Relaxed crystal structures

CuAl3TeS4 (C2), relaxed in r2SCAN:
{"group": "C2", "cell": {"a": 26.666, "b": 5.492, "c": 5.372, "beta": 91.58}, "sites": [["Al", "2a", 0, 0.96, 0], ["Al", "2b", 0, 0.4977, 0.5], ["Al", "4c", 0.1124, 0.5111, 0.9805], ["Al", "4c", 0.2026, 0.5166, 0.4924], ["Cu", "4c", 0.2018, 0.0132, -0.0027], ["Te", "4c", 0.0623, 0.2101, 0.2785], ["S", "4c", 0.0506, 0.7345, 0.7528], ["S", "4c", 0.1558, 0.2745, 0.7359], ["S", "4c", 0.1537, 0.7557, 0.2402], ["S", "4c", 0.2502, 0.2665, 0.2593]]}

CuAlSi2TeS5 (P2), relaxed in r2SCAN:
{"group": "P2", "cell": {"a": 5.394, "b": 5.38, "c": 7.774, "beta": 108.15}, "sites": [["Cu", "1a", 0, 0, 0], ["Al", "1c", 0.5, 0.4983, 0], ["Si", "2e", 0.6473, 1.0046, 0.327], ["Te", "1b", 0, 0.29, 0.5], ["S", "1d", 0.5, 0.7726, 0.5], ["S", "2e", 0.3388, 0.2483, 0.1749], ["S", "2e", 0.8142, 0.7552, 0.1746]]}

CuAl3TeS4 (P1), relaxed in r2SCAN:
{"group": "P1", "cell": {"a": 6.62, "b": 6.526, "c": 5.419, "alpha": 67.13, "beta": 66.62, "gamma": 82.38}, "sites": [["Cu", "1a", 0.6, 0.8, 0.8], ["Al", "1a", 0.1915, 0.6222, 0.5802], ["Al", "1a", 0.4156, 0.1865, 0.211], ["Al", "1a", 0.7765, 0.4088, 0.4484], ["Te", "1a", 0.077, 0.2712, 0.0595], ["S", "1a", 0.3145, 0.898, 0.6329], ["S", "1a", 0.4971, 0.5045, 0.2597], ["S", "1a", 0.6861, 0.1081, 0.8551], ["S", "1a", 0.8965, 0.7072, 0.457]]}

CuGa3TeS4 (P1), relaxed in r2SCAN:
{"group": "P1", "cell": {"a": 6.634, "b": 6.544, "c": 5.421, "alpha": 67.13, "beta": 66.66, "gamma": 82.45}, "sites": [["Cu", "1a", 0.6, 0.8, 0.8], ["Ga", "1a", 0.1885, 0.6197, 0.5871], ["Ga", "1a", 0.4108, 0.1874, 0.2098], ["Ga", "1a", 0.7799, 0.4069, 0.4442], ["Te", "1a", 0.0735, 0.2626, 0.0572], ["S", "1a", 0.3122, 0.8982, 0.6426], ["S", "1a", 0.4977, 0.5091, 0.2523], ["S", "1a", 0.6897, 0.1026, 0.8576], ["S", "1a", 0.8937, 0.713, 0.4529]]}

Cu2Ga2Al4TeS9 (P1), relaxed in r2SCAN:
{"group": "P1", "cell": {"a": 11.887, "b": 6.492, "c": 5.369, "alpha": 66.29, "beta": 90.4, "gamma": 91.01}, "sites": [["Cu", "1a", 0.3, 0.8, 0.1], ["Cu", "1a", 0.6818, 0.186, 0.9149], ["Ga", "1a", 0.0952, 0.6138, 0.6943], ["Ga", "1a", 0.8783, 0.3825, 0.3385], ["Al", "1a", 0.2144, 0.1838, 0.4235], ["Al", "1a", 0.4026, 0.4023, 0.8285], ["Al", "1a", 0.5805, 0.5908, 0.2369], ["Al", "1a", 0.7796, 0.7968, 0.6143], ["Te", "1a", 0.037, 0.2544, 0.1068], ["S", "1a", 0.1515, 0.8996, 0.8007], ["S", "1a", 0.2502, 0.5018, 0.5094], ["S", "1a", 0.3505, 0.1015, 0.2012], ["S", "1a", 0.4501, 0.7025, 0.91], ["S", "1a", 0.5338, 0.2912, 0.6148], ["S", "1a", 0.6394, 0.8865, 0.3183], ["S", "1a", 0.7319, 0.4929, 0.022], ["S", "1a", 0.8313, 0.0848, 0.7197], ["S", "1a", 0.9322, 0.6928, 0.4236]]}

Cu2Ga3Al3TeS9 (P1), relaxed in r2SCAN:
{"group": "P1", "cell": {"a": 11.851, "b": 6.519, "c": 5.364, "alpha": 66.42, "beta": 90.4, "gamma": 91.22}, "sites": [["Cu", "1a", 0.3, 0.8, 0.1], ["Cu", "1a", 0.6829, 0.1856, 0.9136], ["Al", "1a", 0.0978, 0.6178, 0.6817], ["Ga", "1a", 0.8801, 0.3826, 0.3342], ["Ga", "1a", 0.2124, 0.1829, 0.415], ["Al", "1a", 0.4028, 0.4014, 0.8272], ["Al", "1a", 0.5812, 0.5898, 0.235], ["Ga", "1a", 0.7802, 0.8001, 0.6102], ["Te", "1a", 0.0371, 0.2579, 0.0948], ["S", "1a", 0.1511, 0.8942, 0.7986], ["S", "1a", 0.2502, 0.5029, 0.5092], ["S", "1a", 0.3538, 0.0983, 0.2], ["S", "1a", 0.45, 0.7007, 0.9097], ["S", "1a", 0.5348, 0.292, 0.6131], ["S", "1a", 0.6377, 0.889, 0.313], ["S", "1a", 0.7324, 0.4901, 0.0226], ["S", "1a", 0.8338, 0.0883, 0.72], ["S", "1a", 0.9367, 0.6907, 0.4193]]}

CuGaAl2S5 (C2), relaxed in r2SCAN:
{"group": "C2", "cell": {"a": 11.772, "b": 5.281, "c": 11.68, "beta": 90.49}, "sites": [["Cu", "4c", 0.0966, 0.01, 0.6968], ["Ga", "4c", 0.194, 0.5308, 0.8981], ["Al", "4c", 0.2985, 0.5392, 0.5907], ["Al", "4c", 0.403, 0.0166, 0.7933], ["S", "4c", 0.1459, 0.7669, 0.5437], ["S", "4c", 0.4475, 0.7696, 0.6484], ["S", "4c", 0.2487, 0.2738, 0.7473], ["S", "4c", 0.0446, 0.7696, 0.8515], ["S", "4c", 0.3494, 0.7747, 0.9482]]}
